Relaxed point defects in LiMgAlP2 (Pna21)

Each is one defect in a periodic cell, named by the atoms that it adds and removes. Nearby atoms may have rearranged, and its site needn't be the most stable one. Unless it was free, the lattice is the bulk crystal's, which may come from another functional.

One P vacancy (Al12Li12Mg12P23, charge +3), relaxed in r2SCAN:
59
Lattice="-6.9498 0 6.5262 0 -8.3055 6.5262 6.9498 8.3055 6.5262" pbc="T T T"
Al -0.723 -1.615 3.504
Li 1.609 3.203 4.488
Li -1.577 1.183 4.582
P -0.578 -5.25 5.603
P 2.789 1.139 5.631
P -0.31 -0.977 5.663
P -3.998 1.101 5.686
P 3.074 5.074 5.688
P -0.627 3.02 5.987
Mg -2.735 -1.048 6.266
Mg 0.837 -3.292 6.438
Al 3.941 3.015 6.512
Al 0.575 1.08 6.567
Li -5.278 -1.055 7.457
Li 5.084 5.127 7.73
Li -1.635 -3.165 7.814
Li 1.62 -1.056 8.067
P -6.308 -2.98 8.811
P -2.975 -5.064 8.906
P -2.824 -1.171 8.883
P 0.39 0.93 8.927
P 3.882 3.177 8.896
P -3.178 3.288 8.906
P 4.08 -1.119 9.004
P 4.165 7.104 8.991
P 0.597 -3.038 9.107
P 0.62 5.251 9.14
Mg -3.974 -7.328 9.522
Mg 6.322 3.165 9.491
Al -4.06 -3.031 9.602
Mg -3.788 0.99 9.623
Mg 2.77 0.98 9.637
Mg -0.743 3.12 9.657
Al -0.516 -1.054 9.831
Al 2.969 5.178 9.819
Al 2.92 -2.993 9.869
Mg -1.361 -4.011 10.534
Li -4.952 -5.13 10.917
Li 5.047 1.146 11.062
Li 1.741 3.063 11.164
Li -1.612 0.99 11.415
Al -6.304 -7.218 12.017
P -3.745 -3.253 12.009
P 3.065 5.055 12.179
P -0.48 7.41 12.193
P -0.434 -0.976 12.251
P 2.825 1.151 12.308
P -0.664 2.967 12.319
Mg 0.591 5.124 12.649
Mg -2.887 -0.983 12.909
Mg 4.066 -0.962 12.874
Al -2.982 -5.254 13.1
Mg 0.738 -3.193 13.077
Al 0.551 1.077 13.131
Al 4.038 3.045 13.053
Li -1.754 -3.089 14.459
Li 1.696 -1.1 14.616
P 0.49 0.881 15.56
Al -0.577 -1.129 16.357

One P vacancy (Al12Li12Mg12P23, charge -3), loosely relaxed in r2SCAN:
59
Lattice="-6.9498 0 6.5262 0 -8.3055 6.5262 6.9498 8.3055 6.5262" pbc="T T T"
P 0.309 1.005 2.407
Al -0.622 -1.017 3.322
Li 2.089 3.353 4.459
Li -1.829 1.12 4.921
P -0.683 -5.213 5.719
P -0.543 -0.823 5.678
P 2.759 1.234 5.705
P 3.288 5.142 5.794
P -0.815 3.053 5.931
Mg -2.978 -1.025 6.367
Al 4.088 3.016 6.523
Al 0.456 -7.116 6.567
Mg 0.471 -3.011 6.64
Al 0.504 1.202 6.596
Li -5.443 -0.983 7.96
Li 1.732 -0.929 8.05
Li 5.051 5.228 7.991
Li -1.793 -2.93 8.398
P -3.116 -4.965 8.925
P -3.187 -1.078 8.903
P 4.288 -1.007 8.883
P 0.561 1.096 8.897
P 3.935 3.253 8.903
P -6.487 -2.972 8.971
P -3.202 3.405 8.951
P 0.617 5.26 9.018
P 4.039 7.225 9.059
Mg 6.331 3.114 9.534
Mg -4.146 -7.203 9.613
Mg 2.912 1.029 9.592
Mg -0.797 3.057 9.631
Mg -4.176 1.073 9.654
Al -4.209 -2.982 9.776
Al 0.553 -2.643 9.795
Li -1.066 -0.371 9.787
Al 2.898 5.231 9.778
Mg -0.689 -5.067 9.875
Al 3.059 -2.763 9.918
Li 1.65 3.063 11.056
Li 5.223 1.068 11.196
Li -5.296 -5.059 11.342
P -0.288 -1.18 11.939
P 2.939 5.057 12.124
P -0.391 7.467 12.142
P -4.084 -3.118 12.197
P 2.884 1.159 12.231
P -0.624 2.916 12.221
P -4.214 -7.064 12.28
Mg -2.751 -0.893 12.61
Mg 0.764 -3.298 12.827
Al 0.516 0.926 12.835
Mg 0.528 5.114 12.854
Mg 4.2 -0.893 12.987
Al -3.11 -5.131 13.134
Al 3.954 3.139 13.07
Li -1.68 -3.045 14.331
Li 1.702 -1.116 14.387
P 0.487 0.911 15.273
Al -0.44 -1.039 16.27

One P vacancy (Al12Li12Mg12P23, charge +1), relaxed in r2SCAN:
59
Lattice="-6.9498 0 6.5262 0 -8.3055 6.5262 6.9498 8.3055 6.5262" pbc="T T T"
P 0.433 1.073 2.386
Al -0.593 -0.927 3.205
Li -1.709 1.268 4.602
Li 1.846 3.077 4.731
Mg 0.431 -2.997 5.25
P -0.541 -0.771 5.591
P -0.678 -5.233 5.71
P 3.13 5.036 5.739
P 2.823 1.11 5.764
P -0.628 3.105 5.81
Mg -2.91 -0.938 6.317
Al 0.524 1.113 6.578
Al 4.038 2.963 6.575
Li -1.756 -3.074 7.672
Li 1.568 -1.495 7.809
Li -5.306 -1.009 7.905
Li 5.087 5.176 7.963
P -2.988 -5.04 8.941
P 0.366 0.749 8.925
P -3.068 3.222 8.915
P 3.865 3.185 8.942
P 4.128 -1.159 9.001
P -2.835 -1.142 8.967
P 4.077 7.164 9.002
P -6.373 -2.958 9.07
P 0.65 5.27 9.074
Mg -4.097 -7.296 9.596
Mg 2.759 0.917 9.611
Mg -0.619 3.091 9.595
Mg 6.288 3.097 9.559
Mg -0.564 -4.827 9.68
Mg -4.121 0.959 9.665
Al -3.974 -3.03 9.783
Al -0.509 -1.366 9.773
Al 2.957 5.221 9.847
Al 3.315 -3.094 9.976
Li -1.543 0.887 11
Li -5.122 -5.246 11.165
Li 5.183 1.08 11.191
Li 1.777 3.093 11.244
P -4.027 -3.192 12.189
P -0.432 -1.016 12.168
P 3.021 5.069 12.218
P -0.416 7.451 12.224
P -4.125 -7.117 12.257
P 2.824 1.119 12.275
P -0.637 2.955 12.252
Mg -2.847 -1.004 12.869
Mg 4.129 -0.964 12.925
Mg 0.58 5.146 12.854
Mg 0.716 -3.15 12.96
Al 0.517 1.027 13.039
Al -6.421 -7.099 13.066
Al -3.001 -5.187 13.059
Al 3.976 3.042 13.078
Li -1.665 -3.101 14.41
Li 1.72 -1.049 14.546
P 0.444 0.897 15.42
Al -0.491 -1.097 16.382

One P vacancy (Al12Li12Mg12P23, charge -1), loosely relaxed in r2SCAN:
59
Lattice="-6.9498 0 6.5262 0 -8.3055 6.5262 6.9498 8.3055 6.5262" pbc="T T T"
P 0.347 1.059 2.335
Al -0.616 -0.941 3.183
Li -1.437 1.634 4.129
Li 1.767 3.113 4.982
Mg 0.427 -2.96 5.289
P -0.583 -0.733 5.546
P -0.661 -5.251 5.676
P 2.83 1.097 5.748
P -0.583 3.149 5.815
P 3.19 4.999 5.773
Mg -2.96 -0.893 6.264
Al 0.523 1.106 6.56
Al 4.047 2.955 6.584
Li -1.831 -2.945 7.748
Li 1.456 -1.648 8.023
Li -5.352 -0.984 7.999
Li 5.054 5.139 7.952
P -3.035 -1.045 8.931
P 0.434 0.695 8.888
P -2.868 3.099 8.885
P -2.816 -4.994 8.978
P 3.87 3.119 8.967
P 4.072 7.14 8.998
P -6.394 -3.003 9.074
P 4.078 -1.313 9.085
P 0.68 5.268 9.067
Mg -0.477 3.007 9.53
Mg 6.3 3.056 9.547
Mg -4.073 -7.237 9.573
Mg -0.069 -4.219 9.631
Mg 2.794 0.808 9.636
Mg -4.23 1.088 9.634
Al -0.724 -1.315 9.65
Al -3.968 -3.038 9.786
Al 2.966 5.182 9.845
Al 2.894 -3.373 9.895
Li -1.713 0.947 10.994
Li 5.188 1.061 11.215
Li -5.168 -5.211 11.252
Li 1.823 3.042 11.304
P -0.495 -0.999 12.094
P -4.136 -7.092 12.201
P -4.017 -3.21 12.199
P -0.608 2.932 12.24
P 3.034 5.043 12.221
P -0.399 7.437 12.204
P 2.857 1.094 12.33
Mg 0.737 -3.077 12.944
Mg 4.144 -1.038 12.892
Mg 0.585 5.135 12.862
Al -6.41 -7.121 13.041
Mg -2.867 -1.021 12.997
Al 0.498 0.982 13.009
Al -2.932 -5.233 13.055
Al 4.032 3.045 13.129
Li -1.689 -3.208 14.561
Li 1.771 -1.051 14.605
P 0.436 0.851 15.398
Al -0.546 -1.15 16.366

One P vacancy (Al12Li12Mg12P23, charge +2, atomic moments summing to 0.2 μB), relaxed in r2SCAN:
59
Lattice="-6.9498 0 6.5262 0 -8.3055 6.5262 6.9498 8.3055 6.5262" pbc="T T T"
P 0.46 0.986 2.368
Al -0.581 -0.965 3.247
Li 1.898 3.116 4.668
Li -1.788 1.137 4.793
Mg 0.436 -3.026 5.255
P -0.518 -0.799 5.646
P -0.671 -5.247 5.748
P 2.833 1.122 5.744
P -0.631 3.111 5.737
P -4.117 1.184 5.757
P 3.135 5.058 5.759
Mg -2.939 -0.992 6.269
Al 0.533 1.156 6.53
Al 4.025 2.984 6.612
Li -1.775 -3.117 7.609
Li 1.545 -1.383 7.686
Li -5.325 -1.021 7.9
Li 5.107 5.162 7.99
P -3.042 -5.051 8.905
P -2.867 -1.173 8.906
P 0.411 0.867 8.879
P -3.062 3.233 8.925
P 4.153 -1.152 8.975
P 3.874 3.172 8.966
P 0.656 5.28 9.011
P 4.096 7.155 9.043
P -6.361 -2.977 9.095
Mg -4.085 -7.307 9.615
Mg 2.787 0.898 9.632
Mg -4.096 0.95 9.631
Mg -0.613 3.137 9.634
Mg 6.299 3.085 9.569
Mg -0.693 -5.181 9.653
Al -3.974 -3.05 9.792
Al -0.665 -1.022 9.768
Al 2.945 5.208 9.835
Al 3.511 -3.079 10.035
Li -5.133 -5.268 11.167
Li 5.201 1.061 11.187
Li 1.79 3.059 11.224
Li -1.719 1.095 11.256
P -0.457 -0.956 12.12
P -4.024 -3.196 12.189
P 3.016 5.036 12.201
P -0.394 7.429 12.204
P 2.828 1.085 12.275
P -0.629 2.998 12.294
Mg -2.855 -1.018 12.849
Mg 0.699 -3.116 12.894
Mg 0.602 5.144 12.888
Mg 4.175 -0.953 12.973
Al 0.532 1.054 13.048
Al -6.418 -7.136 13.054
Al -2.996 -5.177 13.055
Al 3.962 3.012 13.056
Li -1.662 -3.092 14.364
Li 1.761 -1.037 14.533
P 0.462 0.898 15.422
Al -0.463 -1.095 16.356

One P vacancy (Al12Li12Mg12P23, charge -2, atomic moments summing to 0.3 μB), loosely relaxed in r2SCAN:
59
Lattice="-6.9498 0 6.5262 0 -8.3055 6.5262 6.9498 8.3055 6.5262" pbc="T T T"
P 0.296 1.044 2.397
Al -0.633 -1.008 3.285
Li 1.988 3.286 4.552
Li -1.782 1.165 4.826
P -0.561 -0.819 5.642
P -0.685 -5.232 5.691
P 2.777 1.171 5.722
P 3.25 5.09 5.772
P -0.72 3.086 5.862
Mg -2.994 -0.978 6.339
Mg 0.433 -3.034 6.406
Al 4.081 2.976 6.526
Al 0.484 -7.103 6.554
Al 0.502 1.159 6.576
Li 1.893 -0.985 7.821
Li -5.465 -0.989 7.94
Li 5.036 5.199 7.966
Li -1.806 -2.859 8.315
P -3.12 -4.939 8.925
P -3.208 -1.048 8.873
P 4.302 -1.019 8.915
P 0.497 0.855 8.878
P 3.895 3.215 8.906
P -3.185 3.386 8.943
P -6.499 -2.976 8.977
P 4.034 7.208 9.033
P 0.625 5.227 9.087
Mg 6.301 3.106 9.532
Mg -4.121 -7.2 9.594
Mg 2.85 0.979 9.613
Mg -4.207 1.073 9.648
Mg -0.769 2.964 9.636
Mg -0.699 -4.965 9.762
Al -4.209 -2.944 9.763
Al 0.52 -2.33 9.804
Al 2.925 5.218 9.799
Al 3.046 -2.787 9.914
Li -1.284 -0.209 10.03
Li 1.689 3.092 11.109
Li 5.206 1.056 11.188
Li -5.251 -5.076 11.253
P -0.249 -1.18 12.003
P 2.962 5.068 12.141
P -4.07 -3.095 12.193
P 2.881 1.16 12.246
P -0.617 2.891 12.231
P -0.393 7.464 12.177
P -4.177 -7.035 12.253
Mg -2.692 -0.92 12.689
Al 0.544 0.936 12.894
Mg 0.541 5.106 12.857
Mg 0.794 -3.275 12.997
Mg 4.169 -0.923 12.959
Al -3.068 -5.105 13.107
Al 3.965 3.14 13.073
Li -1.67 -3.067 14.461
Li 1.719 -1.085 14.503
P 0.485 0.904 15.317
Al -0.432 -1.056 16.319

One P vacancy (Al12Li12Mg12P23, charge -4, atomic moments summing to 0.3 μB), loosely relaxed in r2SCAN:
59
Lattice="-6.9498 0 6.5262 0 -8.3055 6.5262 6.9498 8.3055 6.5262" pbc="T T T"
P 0.47 0.989 2.465
Al -0.578 -0.991 3.313
Li 1.991 3.184 4.28
Li -1.836 1.15 4.978
P -0.698 -5.247 5.698
P -0.505 -0.746 5.661
P 2.757 1.268 5.732
P 3.077 5.169 5.756
P -0.777 3.12 5.854
Mg 0.496 -3.01 6.32
Mg -2.904 -0.99 6.423
Al 3.981 3.106 6.541
Al 0.48 -7.09 6.63
Al 0.524 1.284 6.614
Li 5.101 5.253 7.898
Li -5.33 -0.99 8.055
Li 1.602 -0.949 8.106
Li -1.763 -3.042 8.231
P -3.155 -5.042 8.925
P -3.03 -1.133 8.935
P 0.476 1.051 8.922
P 3.889 3.317 8.924
P -6.424 -2.967 9.023
P 4.241 -0.99 9.047
P -3.094 3.375 8.954
Al 0.716 -3.138 9.057
P 4.089 7.218 9.057
P 0.597 5.258 9.347
Mg 2.828 1.097 9.612
Mg 6.28 3.168 9.583
Mg -4.132 -7.304 9.655
Mg -3.973 1.017 9.681
Mg -0.761 3.057 9.746
Mg -0.766 -5.209 9.769
Al -4.118 -3.005 9.767
Al 2.917 5.302 9.84
Al 3.063 -2.841 9.89
Li -0.749 -0.791 9.891
Li 5.21 1.054 11.137
Li -5.232 -5.147 11.175
Li 1.633 3.197 11.162
Mg 0.546 -3.051 11.748
P -4.012 -3.134 12.13
P 3.024 5.098 12.197
P -4.172 -7.073 12.332
P 2.775 1.231 12.266
P -0.497 7.518 12.315
P -0.467 -0.934 12.41
P -0.664 3.055 12.37
Mg -2.887 -0.848 12.833
Mg 0.58 5.232 12.834
Mg 4.022 -0.873 12.978
Al -3.052 -5.094 13.13
Al 0.443 1.093 13.111
Al 3.969 3.116 13.08
Li 1.258 -1.392 14.184
Li -1.332 -2.878 14.253
P 0.46 0.947 15.504
Al -0.463 -1.044 16.464

One Mg vacancy (Al12Li12Mg11P24, charge -2), relaxed in r2SCAN:
59
Lattice="-6.9498 0 6.5262 0 -8.3055 6.5262 6.9498 8.3055 6.5262" pbc="T T T"
P 0.429 0.907 2.394
Al -0.526 -1.101 3.315
Li 1.761 3.151 4.601
Li -1.732 1.061 4.712
P 3.06 5.102 5.648
P -0.76 -5.385 5.736
P -0.493 -0.917 5.663
P 2.841 1.19 5.698
P -0.61 3.008 5.726
Mg -2.889 -0.965 6.388
Al 0.521 1.056 6.533
Al 4.003 3.092 6.519
Li 1.4 -2.016 6.966
Li -1.063 -3.151 7.137
Li -5.247 -1.053 8.043
Li 5.212 5.204 8.033
P -3.052 -5.065 8.887
P 0.389 0.924 8.89
P 3.938 3.226 8.901
P -3.035 3.291 8.901
P -6.299 -3.025 9.034
P -2.818 -1.14 8.964
P 4.17 -1.107 9.049
P 0.654 5.282 8.96
P 4.098 7.208 9.029
P 0.671 -3.042 9.082
Mg 2.777 0.942 9.533
Mg -0.666 -5.119 9.591
Mg -4.077 1.018 9.563
Mg -0.635 3.155 9.583
Mg -4.191 -7.176 9.717
Mg 6.378 3.118 9.693
Al -3.916 -3.072 9.815
Al 2.944 -2.998 9.788
Al -0.501 -1.127 9.751
Al 2.958 5.238 9.775
Li -1.689 1.03 11.146
Li 5.173 0.973 11.144
Li 1.77 3.095 11.175
Li -5.525 -4.628 11.999
P 3.037 5.061 12.141
P -3.735 -3.12 12.181
P -0.456 -0.89 12.152
P 2.804 1.121 12.237
P -0.628 3.02 12.24
P -0.416 7.351 12.181
P -4.156 -7.069 12.305
Mg 0.624 -3.123 12.809
Mg 4.126 -0.985 12.921
Mg 0.656 5.13 12.929
Al -2.915 -5.169 13.041
Mg -2.825 -0.875 12.986
Al 0.518 1.081 13.035
Al -6.477 -7.225 13.068
Al 3.953 3.037 13.071
Li -1.779 -3.05 14.424
Li 1.731 -1.022 14.486
P 0.421 0.889 15.406
Al -0.496 -1.123 16.328

One Mg vacancy (Al12Li12Mg11P24, charge -1, atomic moments summing to 0.5 μB), relaxed in r2SCAN:
59
Lattice="-6.9498 0 6.5262 0 -8.3055 6.5262 6.9498 8.3055 6.5262" pbc="T T T"
P 0.416 0.914 2.406
Al -0.526 -1.104 3.315
Li 1.77 3.18 4.607
Li -1.706 1.068 4.657
P -0.74 -5.376 5.729
P -0.477 -0.914 5.667
P 2.815 1.195 5.705
P -0.633 3.031 5.721
P 3.058 5.109 5.67
Mg -2.893 -0.968 6.372
Al 3.994 3.086 6.53
Al 0.46 -7.219 6.554
Al 0.492 1.071 6.557
Li 1.398 -1.965 6.974
Li -1.018 -3.161 7.067
Li -5.274 -1.042 8.003
Li 5.186 5.206 7.994
P -3.044 -5.082 8.89
P 0.373 0.939 8.91
P 3.922 3.222 8.91
P -3.045 3.303 8.93
P -6.301 -3.03 9.044
P -2.83 -1.124 8.972
P 0.656 5.278 8.989
P 4.102 7.205 9.043
P 0.683 -3.033 9.06
P 4.176 -1.098 9.07
Mg 2.766 0.942 9.544
Mg -0.657 -5.104 9.577
Mg -4.099 1.029 9.576
Mg -0.645 3.172 9.616
Mg -4.185 -7.196 9.708
Al -0.511 -1.126 9.727
Mg 6.357 3.112 9.669
Al -3.927 -3.076 9.754
Al 2.943 -2.977 9.812
Al 2.966 5.238 9.791
Li -1.666 1.021 11.109
Li 5.175 0.969 11.128
Li 1.778 3.092 11.163
Li -5.427 -4.775 11.782
P -0.459 -0.918 12.143
P -3.693 -3.112 12.156
P 2.794 1.118 12.243
P 3.042 5.062 12.153
P -0.414 7.345 12.207
P -4.163 -7.071 12.303
P -0.64 3.009 12.261
Mg 0.632 -3.138 12.864
Mg 4.124 -0.971 12.933
Mg 0.659 5.114 12.933
Mg -2.832 -0.83 13.031
Al -2.929 -5.196 13.087
Al 0.507 1.079 13.057
Al 3.96 3.041 13.068
Li -1.783 -3.048 14.463
Li 1.742 -1.029 14.515
P 0.417 0.88 15.421
Al -0.486 -1.129 16.356

One Al vacancy (Al11Li12Mg12P24, charge -3), loosely relaxed in r2SCAN:
59
Lattice="-6.9498 0 6.5262 0 -8.3055 6.5262 6.9498 8.3055 6.5262" pbc="T T T"
P 0.34 0.971 2.636
Al -0.467 -1.081 3.331
Li 1.697 2.912 4.576
Li -1.589 1.013 4.739
P -3.958 1.109 5.629
P 3.035 4.957 5.552
P 2.877 1.072 5.742
P -0.636 -5.227 5.793
P -0.475 -0.966 5.754
P -0.585 3.044 5.801
Mg 0.653 -3.163 6.328
Mg -2.962 -0.991 6.46
Al 0.556 1.057 6.544
Al 4.031 3.014 6.498
Li -1.7 -3.101 7.844
Li 1.745 -1.072 7.949
Li 5.291 5.179 7.966
P -3.065 -5.029 8.835
P 4.116 -1.239 8.911
P 0.521 0.894 8.927
P -3.02 3.12 8.878
P 3.928 3.22 8.862
P 0.646 5.263 8.946
P 4.12 7.119 8.937
P 0.662 -3.048 8.995
P -6.317 -3.024 9.053
P -2.767 -1.183 9.052
Mg -4.203 0.83 9.524
Mg -4.03 -7.291 9.605
Mg -0.705 -5.144 9.65
Mg 2.957 0.956 9.644
Mg -0.599 3.12 9.606
Al 2.97 -3.171 9.727
Mg 6.301 3.158 9.749
Al 2.958 5.223 9.748
Al -4.025 -3.077 9.767
Al -0.474 -1.121 9.793
Li -1.74 1.021 11.154
Li 1.753 3.104 11.269
Li -5.279 -5.351 11.391
Li 5.438 1.023 11.584
P -3.881 -3.311 12.149
P 3.044 5.056 12.108
P -0.504 7.267 12.123
P -0.393 -0.92 12.164
P 2.879 1.121 12.261
P -0.594 3.012 12.258
Mg -2.82 -1.082 12.818
Mg 4.096 -1.125 12.818
Mg 0.693 -3.156 12.86
Al -2.907 -5.341 13.012
Al 4.058 3.095 12.998
Mg 0.717 5.29 12.981
Al 0.549 1.091 13.077
Li -6.313 -7.34 13.262
Li -1.745 -3.229 14.383
Li 1.724 -1.033 14.579
P 0.442 0.893 15.445
Al -0.558 -1.153 16.347

One Al vacancy (Al11Li12Mg12P24, charge -2, atomic moments summing to 0.5 μB), loosely relaxed in r2SCAN:
59
Lattice="-6.9498 0 6.5262 0 -8.3055 6.5262 6.9498 8.3055 6.5262" pbc="T T T"
P 0.309 0.984 2.69
Al -0.54 -1.136 3.311
Li 1.727 2.978 4.578
Li -1.621 1.029 4.758
P 3.04 4.962 5.556
P -0.463 -0.934 5.725
P -3.965 1.117 5.653
P 2.849 1.074 5.687
P -0.582 3.041 5.798
P -0.625 -5.257 5.863
Mg 0.656 -3.148 6.334
Mg -2.961 -1.001 6.44
Al 4.028 3.004 6.484
Al 0.559 1.074 6.557
Li -1.721 -3.118 7.837
Li 5.279 5.159 7.912
Li 1.752 -1.058 7.969
P -3.081 -5.037 8.858
P 4.125 -1.22 8.919
P 0.52 0.896 8.933
P -3.013 3.147 8.876
P 3.934 3.205 8.858
P 0.657 5.26 8.95
P 4.113 7.115 8.932
P 0.66 -3.037 8.993
P -2.766 -1.182 9.033
P -6.322 -3.036 9.06
Mg -4.149 0.869 9.434
Mg -4.05 -7.304 9.62
Mg -0.594 3.127 9.617
Mg -0.738 -5.076 9.693
Al 2.974 -3.145 9.728
Mg 2.954 0.956 9.66
Mg 6.308 3.133 9.737
Al 2.965 5.205 9.744
Al -4.027 -3.065 9.776
Al -0.478 -1.118 9.798
Li -1.724 1.02 11.151
Li 1.76 3.087 11.265
Li -5.264 -5.329 11.388
Li 5.445 1.003 11.55
P 3.068 5.04 12.108
P -0.501 7.24 12.141
P -3.885 -3.296 12.153
P -0.398 -0.922 12.17
P 2.872 1.109 12.275
P -0.595 3.007 12.263
Mg -2.827 -1.069 12.818
Mg 4.091 -1.124 12.808
Mg 0.698 -3.149 12.862
Al -2.912 -5.318 13.015
Al 4.043 3.064 13.025
Mg 0.733 5.259 12.981
Al 0.541 1.087 13.085
Li -6.246 -7.427 13.205
Li -1.736 -3.202 14.386
Li 1.714 -1.03 14.558
P 0.438 0.886 15.458
Al -0.543 -1.163 16.357

One interstitial P atom (Al12Li12Mg12P25, charge +1), relaxed in r2SCAN:
61
Lattice="-6.9498 0 6.5262 0 -8.3055 6.5262 6.9498 8.3055 6.5262" pbc="T T T"
P 0.318 0.983 2.413
Al -0.399 -1.118 3.188
Li -1.691 1.192 4.342
Li 1.692 3.118 4.882
Mg -2.889 -1.152 5.19
P -0.337 -0.998 5.51
P -0.581 -5.293 5.687
P 2.961 5.052 5.735
P -0.716 2.993 5.759
P 2.73 1.138 5.871
P -4.11 0.998 6.092
Mg 0.676 -3.2 6.375
Al 0.429 -7.218 6.617
Al 0.37 1.055 6.58
Al 3.938 3.027 6.604
P -2.58 -0.002 7.473
Li -1.965 -2.488 7.589
Li -4.969 -1.139 7.651
Li 1.683 -0.962 7.931
Li 5.181 5.169 7.96
P -2.955 -4.927 8.87
P -6.268 -3.011 8.863
P 0.64 -2.902 9.02
P 0.428 0.941 8.983
P 3.96 3.206 8.961
P -3.13 3.302 8.997
P 4.123 -1.099 9.069
P 0.568 5.241 9.06
P 4.106 7.131 9.052
P -2.902 -0.948 9.49
Mg -0.596 -4.978 9.608
Mg 2.844 1.008 9.628
Mg 6.397 3.176 9.606
Mg -0.731 3.108 9.675
Al 2.876 5.143 9.741
Al -4.068 -3.062 9.814
Mg -4.285 1.129 9.758
Al 2.909 -2.996 9.882
Al -0.437 -1.038 9.967
Li -4.975 -5.49 11.044
Li 5.252 1.068 11.175
Li -1.848 0.993 11.285
Li 1.667 3.012 11.262
P 2.946 4.989 12.121
P -3.9 -3.301 12.154
P -0.482 7.401 12.203
P -0.437 -0.907 12.326
P -0.712 2.986 12.298
P 2.845 1.156 12.406
Mg 4.065 -1.061 12.821
Mg 0.536 5.144 12.787
Mg -2.899 -1.028 12.9
Mg 0.531 -3.205 12.953
Al 4.1 3.136 13.019
Al -2.972 -5.264 13.171
Al 0.459 1.125 13.165
Li 1.566 -1.16 14.428
Li -1.835 -3.087 14.585
Mg 3.018 1.11 15.106
P 0.547 0.922 15.532
Al -0.512 -1.088 16.368

One interstitial P atom (Al12Li12Mg12P25, charge +3), loosely relaxed in r2SCAN:
61
Lattice="-6.9498 0 6.5262 0 -8.3055 6.5262 6.9498 8.3055 6.5262" pbc="T T T"
P 0.453 0.989 2.376
Al -0.584 -0.967 3.208
Li -1.71 1.088 4.71
Li 1.85 3.156 4.667
Mg 0.43 -3.005 5.101
P -0.478 -0.816 5.634
P -0.661 -5.182 5.729
P 2.849 1.114 5.739
P -4.07 1.154 5.759
P -0.553 3.074 5.75
P 3.148 5.069 5.8
Mg -2.884 -1.019 6.328
Al 0.566 1.137 6.524
Al 4.015 2.988 6.605
P 1.835 -4.375 7.619
Li -1.506 -3.123 7.656
Li 1.512 -1.209 7.662
Li -5.365 -1.001 7.778
Li 5.046 5.158 7.906
P 0.385 0.9 8.869
P -3.216 3.319 8.852
P -3.022 -5.086 8.952
P -6.373 -2.976 9.028
P -2.82 -1.209 8.996
P 3.869 3.183 8.963
P 4.106 7.138 9.026
P 4.188 -1.078 9.054
P 0.636 5.295 9.08
P 0.831 -3.102 9.193
Mg 6.29 3.083 9.501
Mg -4.058 -7.354 9.596
Al -4.045 -3.098 9.584
Mg 2.774 0.946 9.638
Mg -0.598 3.138 9.641
Mg -0.647 -5.153 9.683
Mg -4.115 0.905 9.662
Al -0.557 -1.053 9.771
Al 2.959 5.211 9.853
Al 3.127 -2.885 10.036
Li -5.109 -5.349 11.056
Li 5.178 1.097 11.189
Li 1.802 3.081 11.243
Li -1.699 1.004 11.3
P -0.416 -0.98 12.139
P 3.004 5.065 12.221
P -0.385 7.511 12.225
P 2.841 1.122 12.281
P -0.653 2.981 12.265
P -4.006 -3.265 12.417
Mg 0.545 5.19 12.724
Al -2.776 -5.306 12.988
Mg 0.718 -3.139 12.976
Mg -2.787 -0.955 12.991
Mg 4.175 -0.932 12.951
Al -6.392 -7.054 13.075
Al 0.56 1.064 13.053
Al 3.95 3.061 13.084
Li -1.687 -3.035 14.548
Li 1.75 -1.052 14.52
P 0.495 0.917 15.429
Al -0.461 -1.043 16.39

One interstitial P atom (Al12Li12Mg12P25, charge -1), loosely relaxed in r2SCAN:
61
Lattice="-6.9498 0 6.5262 0 -8.3055 6.5262 6.9498 8.3055 6.5262" pbc="T T T"
P 0.288 0.968 2.333
Al -0.483 -1.102 3.228
Li -1.628 1.133 4.581
Li 1.79 3.145 4.655
Mg -3.07 -1.038 5.456
P -0.473 -0.966 5.576
P -0.631 -5.254 5.675
P 3.076 5.061 5.686
P 2.737 1.137 5.788
P -0.674 3.002 5.803
Mg 0.62 -3.15 6.428
Al 3.985 3.004 6.52
Al 0.427 1.043 6.595
Li -2.059 -2.393 7.667
Li -5.278 -1.003 7.782
P -3.061 -0.07 7.804
Li 5.139 5.199 7.91
Li 1.823 -1.032 7.951
P -2.992 -4.914 8.825
P 3.944 3.21 8.879
P -6.248 -2.996 8.96
P 0.746 -3.01 9.049
P 4.154 -1.113 8.972
P 0.463 0.871 8.986
P -3.098 3.239 8.996
P 0.591 5.243 9.032
P 4.068 7.145 9.054
Mg -0.655 -5.032 9.606
Mg 2.879 0.989 9.634
Mg -0.687 3.101 9.582
Mg 6.347 3.176 9.582
P -2.646 -1.121 9.725
Mg -4.272 1.001 9.661
Al 2.891 5.152 9.72
Al 3.026 -3.016 9.832
Al -3.957 -3.053 9.928
Al -0.299 -1.171 10.018
Li -1.7 0.955 11.101
Li -5.232 -5.092 11.167
Li 5.264 1.065 11.187
Li 1.681 3.026 11.177
P -4.216 -7.061 11.957
P 2.949 4.961 12.061
P -0.663 2.963 12.244
P -0.453 7.39 12.18
P -3.902 -3.324 12.289
P 2.868 1.164 12.312
P -0.298 -0.96 12.357
Mg -2.845 -1.022 12.663
Mg 0.595 5.116 12.846
Mg 4.089 -0.98 12.907
Al -6.42 -7.171 12.992
Mg 0.673 -3.237 12.976
Al 4.058 3.12 13.018
Al 0.538 1.107 13.109
Al -2.994 -5.454 13.169
Li -1.922 -3.143 14.309
Li 1.61 -1.071 14.474
P 0.43 0.929 15.453
Mg 2.875 1.165 15.904
Al -0.536 -1.107 16.324
